Relaxed surfaces of PtCo2Ni (P42/mmc)

Miller indices refer to the conventional cell with roughly a = 3.6 Å, c = 7.2 Å. A slab's termination, or an adsorbate's site, needn't be the most stable one. Unless it was free, the lattice is the bulk crystal's, which may come from another functional.

A (112) slab (20 Co, 10 Ni and 10 Pt atoms, net moment 51.7 μB), relaxed in r2SCAN:
40
Lattice="5.2498 0 0 0 8.7627 0 0 0 22.6267" pbc="T T F"
Pt 5.248 1.36 7.109
Pt 2.626 5.742 7.109
Co 2.611 1.4 7.207
Ni 1.349 3.53 7.169
Co 3.88 3.52 7.183
Co 0.014 5.782 7.207
Ni 1.276 7.912 7.169
Co 3.995 7.901 7.183
Co 1.304 2.024 9.21
Ni 3.954 2.007 9.215
Co 2.616 4.202 9.197
Pt 5.242 4.201 9.22
Co 1.321 6.406 9.21
Ni 3.92 6.389 9.215
Co 0.009 8.583 9.197
Pt 2.633 8.582 9.22
Ni 1.312 0.45 11.313
Co 3.937 0.45 11.313
Co 0.014 2.64 11.313
Pt 2.631 2.64 11.313
Ni 1.312 4.831 11.313
Co 3.937 4.831 11.313
Co 2.611 7.022 11.313
Pt 5.243 7.022 11.313
Co 2.616 1.079 13.429
Pt 5.242 1.08 13.406
Co 1.304 3.256 13.417
Ni 3.954 3.273 13.412
Co 0.009 5.46 13.429
Pt 2.633 5.462 13.406
Co 1.321 7.638 13.417
Ni 3.92 7.655 13.412
Co 3.88 1.761 15.444
Co 2.611 3.88 15.42
Co 3.995 6.142 15.444
Co 0.014 8.262 15.42
Ni 1.349 1.751 15.457
Pt 5.248 3.921 15.518
Ni 1.276 6.132 15.457
Pt 2.626 8.302 15.518

A (113) slab (48 Co, 24 Ni and 24 Pt atoms, net moment 125 μB), relaxed in r2SCAN:
96
Lattice="5.2498 0 0 0 21.0937 0 0 0 24.6969" pbc="T T F"
Pt 5.223 1.16 7.201
Co 2.62 1.254 7.299
Ni 1.333 3.254 7.633
Co 3.905 3.258 7.662
Co 1.324 13.842 7.697
Ni 3.962 13.796 7.698
Pt 2.624 5.421 7.988
Pt 0.005 15.95 7.971
Co 0.019 5.447 8.103
Co 2.654 15.943 8.083
Co 1.386 18.041 8.439
Ni 3.887 18.053 8.448
Ni 1.271 7.541 8.46
Co 3.993 7.524 8.465
Pt 2.63 20.235 8.746
Pt 5.24 9.713 8.849
Co 5.244 20.259 8.803
Co 2.595 9.752 8.947
Co 1.297 1.334 9.337
Ni 3.918 1.314 9.333
Ni 1.338 11.845 9.257
Co 3.865 11.832 9.264
Co 5.247 14.005 9.72
Co 2.599 3.518 9.775
Pt 5.233 3.487 9.797
Pt 2.619 13.985 9.777
Ni 3.917 5.632 10.18
Co 1.318 5.651 10.178
Ni 1.304 16.163 10.171
Co 3.956 16.182 10.176
Co 0.005 7.776 10.573
Pt 2.632 7.786 10.593
Pt 0.021 18.339 10.563
Co 2.638 18.316 10.565
Co 1.302 9.943 11.05
Ni 3.945 9.941 11.039
Ni 1.342 20.481 10.981
Co 3.93 20.475 10.991
Co 0.013 1.534 11.493
Pt 2.636 1.539 11.519
Pt 0.001 12.089 11.462
Co 2.636 12.066 11.467
Co 1.319 14.224 11.946
Ni 3.937 14.228 11.934
Ni 1.317 3.683 11.956
Co 3.941 3.678 11.954
Pt 2.619 16.378 12.339
Co 5.238 16.377 12.325
Co 2.613 5.838 12.372
Pt 5.244 5.837 12.358
Co 1.316 18.537 12.743
Ni 3.942 18.532 12.741
Ni 1.312 7.987 12.763
Co 3.944 7.991 12.751
Co 0.011 10.149 13.23
Pt 2.626 10.126 13.235
Pt 0.011 20.676 13.177
Co 2.638 20.681 13.204
Co 3.927 12.271 13.647
Co 1.305 1.739 13.706
Ni 3.967 1.734 13.716
Ni 1.32 12.274 13.658
Co 0.013 3.899 14.132
Pt 2.646 3.876 14.134
Pt 0.008 14.428 14.104
Co 2.63 14.439 14.124
Co 1.331 6.033 14.521
Ni 3.929 6.052 14.526
Ni 1.292 16.583 14.517
Co 3.943 16.564 14.519
Pt 5.244 8.23 14.92
Pt 2.608 18.728 14.9
Co 5.224 18.697 14.922
Co 2.622 8.21 14.977
Co 1.24 10.383 15.433
Ni 3.963 10.37 15.44
Ni 1.293 20.901 15.364
Co 3.922 20.88 15.36
Co 5.219 12.463 15.75
Pt 2.615 12.502 15.848
Co 2.619 1.956 15.894
Pt 0.005 1.98 15.951
Ni 1.262 4.162 16.249
Co 1.368 14.69 16.232
Ni 3.896 14.674 16.237
Co 4.011 4.174 16.257
Co 0.029 6.272 16.614
Co 2.644 16.767 16.594
Pt 2.63 6.265 16.725
Pt 5.248 16.794 16.709
Ni 1.337 8.419 16.998
Co 3.948 8.373 17
Co 1.28 18.957 17.035
Ni 3.958 18.961 17.064
Co 5.245 20.961 17.398
Pt 2.598 21.055 17.496
